Relaxed structures: Fd-3m C(111) on P-3m1 La2O3(0001)

7 cells of C(111) on 3 of La2O3(0001), with [12-3] along [1-100]; the film is strained by +2.1% and +2.1% in the plane and −0.2% along its normal. The learned potential PET-MAD placed the film on the substrate, for up to three pairs of terminations. DFT then relaxed up to 6 Å on each side of the interface, with the rest of the substrate held and the rest of the film rigid, and the same atoms of each slab alone.

The strained slab of Fd-3m C(111) alone (C98H7), relaxed in r2SCAN+rVV10:
105
Lattice="0 6.7967 0 -5.8861 -3.3984 0 0 0 28" pbc="T T F"
C -5.612 -1.942 7.19
C -1.405 -0.482 7.191
C -3.933 0 7.193
C -2.25 1.946 7.192
C -4.771 2.427 7.191
C -0.567 3.886 7.192
C -3.09 4.375 7.193
C -2.807 -0.966 7.462
C -5.334 -0.486 7.461
C -1.128 0.975 7.461
C -3.651 1.456 7.461
C -1.97 3.403 7.462
C -4.49 3.884 7.459
C -0.287 5.342 7.461
C -2.806 -0.972 9.132
C -5.333 -0.486 9.136
C -1.126 0.97 9.135
C -3.653 1.454 9.133
C -1.967 3.397 9.134
C -4.49 3.884 9.135
C -0.286 5.34 9.135
C -4.209 -1.455 9.62
C -0.004 -0.001 9.623
C -2.529 0.486 9.621
C -5.053 0.971 9.621
C -0.847 2.426 9.624
C -3.369 2.91 9.619
C -1.687 4.854 9.621
C -4.209 -1.46 11.173
C -2.527 0.481 11.173
C -5.05 0.967 11.173
C -0.846 2.423 11.173
C -3.368 2.909 11.173
C -1.687 4.851 11.173
C -0.005 6.793 11.173
C -5.611 -1.946 11.686
C -1.406 -0.49 11.686
C -3.929 -0.004 11.686
C -2.247 1.938 11.686
C -4.77 2.423 11.686
C -0.566 3.88 11.686
C -3.088 4.365 11.686
C -5.611 -1.946 13.224
C -1.406 -0.49 13.224
C -3.929 -0.004 13.224
C -2.247 1.938 13.224
C -4.77 2.423 13.224
C -0.566 3.88 13.224
C -3.088 4.365 13.224
C -2.808 -0.975 13.737
C -5.33 -0.49 13.737
C -1.126 0.967 13.737
C -3.649 1.452 13.737
C -1.967 3.394 13.737
C -4.49 3.88 13.737
C -0.285 5.336 13.737
C -2.808 -0.975 15.276
C -5.33 -0.49 15.276
C -1.126 0.967 15.276
C -3.649 1.452 15.276
C -1.967 3.394 15.276
C -4.49 3.88 15.276
C -0.285 5.336 15.276
C -4.209 -1.46 15.789
C -2.527 0.481 15.789
C -5.05 0.967 15.789
C -0.846 2.423 15.789
C -3.368 2.909 15.789
C -1.687 4.851 15.789
C -0.005 6.793 15.789
C -4.209 -1.46 17.322
C -2.527 0.482 17.322
C -5.05 0.967 17.322
C -0.845 2.423 17.322
C -3.368 2.909 17.322
C -1.686 4.851 17.322
C -0.005 6.793 17.322
C -5.61 -1.945 17.834
C -1.406 -0.489 17.834
C -3.929 -0.003 17.834
C -2.247 1.938 17.834
C -4.769 2.424 17.834
C -0.565 3.88 17.834
C -3.088 4.366 17.834
C -5.61 -1.946 19.373
C -1.405 -0.489 19.373
C -3.928 -0.004 19.373
C -2.246 1.938 19.373
C -4.769 2.424 19.373
C -0.565 3.88 19.373
C -3.087 4.366 19.373
C -2.808 -0.974 19.855
C -5.33 -0.489 19.855
C -1.126 0.968 19.855
C -3.649 1.453 19.855
C -1.967 3.395 19.855
C -4.489 3.881 19.855
C -0.285 5.337 19.855
H -2.807 -0.974 20.953
H -5.329 -0.489 20.953
H -1.125 0.968 20.953
H -3.648 1.453 20.953
H -1.966 3.395 20.953
H -4.489 3.88 20.953
H -0.284 5.337 20.953
